Relaxed structures from a DFT study of these cases:
- perovskite CaTiO3 with 1 Hf for Ti in 8 formula units; stress-free
- perovskite CaHfO3; stress-free

They can include metastable forms, forms that only their symmetry keeps from distorting, and reference structures, such as a clean host or a free molecule. Many lattices were held, and may come from another functional. Learned potentials proposed many of the starting structures, and made any amorphous part.

A crystal, started in the perovskite structure (8 Ca, 1 Hf, 24 O and 7 Ti atoms), relaxed in PBEsol with the lattice free:
40
Lattice="7.6374 -0.004 -0.0086 -0.0039 7.6755 0.0833 -0.0086 0.0831 7.6677" pbc="T T T"
O 1.522 1.571 0.077
Ca 3.822 4.044 0.211
Ca 3.827 0.097 0.261
O 3.83 2.129 1.502
O 1.598 3.879 1.6
O 6.01 3.864 1.644
O 7.617 6.122 1.762
Ti 1.861 1.869 1.96
Ti 5.662 1.946 1.981
Ti 1.88 5.702 2.016
Ti 5.718 5.764 1.981
O 5.429 0.022 2.202
O 3.807 5.435 2.173
O 2.208 0.029 2.254
O -0.002 1.745 2.359
Ca 7.591 3.766 3.625
Ca 7.603 7.457 3.75
O 2.298 2.337 3.778
O 5.367 2.265 3.825
Ca 3.857 0.217 3.943
O 1.59 5.452 3.87
O 5.997 5.494 3.878
Ca 3.844 4.065 4.084
O 6.085 0.072 5.425
O 3.8 6.082 5.432
O 7.56 2.474 5.506
O 1.513 7.683 5.454
Ti 5.744 1.894 5.81
Hf 1.894 1.984 5.76
Ti 5.738 5.749 5.847
Ti 1.946 5.844 5.861
O 3.873 1.515 6.014
O 5.347 3.927 6.095
O 2.276 3.97 6.14
O 7.604 5.566 6.175
Ca 7.58 3.705 7.598
Ca 7.597 7.56 7.567
O 6.082 1.707 7.668
O 2.177 6.207 7.717
O 5.409 6.157 7.722

A crystal, started in the perovskite structure (8 Ca, 1 Hf, 24 O and 7 Ti atoms), relaxed in r2SCAN+rVV10 with the lattice free:
40
Lattice="7.6489 -0.0033 -0.0075 -0.0033 7.6802 0.0739 -0.0074 0.0737 7.6738" pbc="T T T"
O 1.532 1.572 0.076
Ca 3.834 0.092 0.247
Ca 3.829 4.039 0.201
O 3.834 2.125 1.513
O 1.612 3.878 1.6
O 6.011 3.864 1.646
O 7.631 6.11 1.76
Ti 1.871 1.878 1.956
Ti 5.681 1.944 1.974
Ti 1.888 5.715 2.005
Ti 5.727 5.768 1.973
O 3.814 5.447 2.169
O 2.201 0.024 2.256
O -0.003 1.746 2.35
O 5.443 7.698 2.278
Ca 7.606 3.77 3.635
Ca 7.616 7.471 3.748
O 2.289 2.328 3.782
O 5.382 2.257 3.827
Ca 3.861 0.202 3.942
O 1.605 5.451 3.869
O 6.002 5.495 3.878
Ca 3.848 4.056 4.07
O 6.087 0.065 5.436
O 3.808 6.077 5.444
O 7.573 2.453 5.512
O 1.525 7.68 5.455
Ti 5.749 1.9 5.807
Hf 1.899 1.977 5.765
Ti 5.744 5.753 5.836
Ti 1.941 5.835 5.851
O 3.878 1.52 6.017
O 5.363 3.92 6.092
O 2.271 3.963 6.141
O 7.618 5.562 6.163
Ca 7.595 3.712 7.605
Ca 7.609 7.563 7.572
O 6.083 1.701 7.676
O 5.429 6.147 7.724
O 2.175 6.197 7.719

A crystal, started in the perovskite structure (8 Ca, 1 Hf, 24 O and 7 Ti atoms), relaxed in LDA with the lattice free:
40
Lattice="7.5596 -0.0031 -0.0085 -0.003 7.5948 0.0916 -0.0084 0.0914 7.589" pbc="T T T"
O 6.031 1.598 0.015
O 1.484 1.537 0.085
O 5.36 6.013 0.067
Ca 3.787 4.022 0.218
Ca 3.789 0.1 0.263
O 3.782 2.11 1.482
O 1.573 3.829 1.591
O 5.955 3.821 1.63
O 7.543 6.064 1.751
Ti 1.862 1.885 1.931
Ti 5.634 1.924 1.939
Ti 1.871 5.681 1.978
Ti 5.658 5.713 1.962
O 3.771 5.368 2.169
O 7.55 1.722 2.343
O 2.188 7.615 2.333
O 5.363 7.614 2.286
Ca 7.522 3.733 3.572
O 2.286 2.316 3.746
Ca 7.528 7.384 3.71
O 5.3 2.245 3.8
Ca 3.815 0.239 3.905
O 1.574 5.388 3.852
O 5.951 5.428 3.853
Ca 3.806 4.033 4.051
O 6.033 0.07 5.369
O 7.481 2.469 5.449
O 3.769 6.027 5.379
O 1.485 7.604 5.408
Ti 5.674 1.914 5.729
Hf 1.875 1.968 5.709
Ti 5.666 5.72 5.773
Ti 1.899 5.774 5.778
O 3.833 1.482 5.965
O 5.286 3.881 6.048
O 2.268 3.931 6.101
O 7.535 5.507 6.133
Ca 7.5 3.672 7.519
Ca 7.514 7.483 7.477
O 2.166 6.148 7.658
